Relaxed crystal structures

AgCrF4 (P21/c), relaxed in r2SCAN+U:
{"group": "P2_1/c", "cell": {"a": 5.975, "b": 4.957, "c": 5.253, "beta": 97.3}, "sites": [["Ag", "2a", 0, 0, 0], ["Cr", "2d", 0.5, 0, 0.5], ["F", "4e", 0.2014, 0.1201, 0.4154], ["F", "4e", 0.4104, 0.8167, 0.7958]]}

Na3CrF6 (P21/c), relaxed in r2SCAN+U:
{"group": "P2_1/c", "cell": {"a": 5.43, "b": 5.697, "c": 9.495, "beta": 124.27}, "sites": [["Na", "2a", 0, 0, 0], ["Na", "4e", 0.2246, 0.0621, 0.7445], ["Cr", "2d", 0.5, 0, 0.5], ["F", "4e", 0.16, 0.1783, 0.4466], ["F", "4e", 0.2591, 0.7216, 0.4272], ["F", "4e", 0.3934, 0.0562, 0.2731]]}
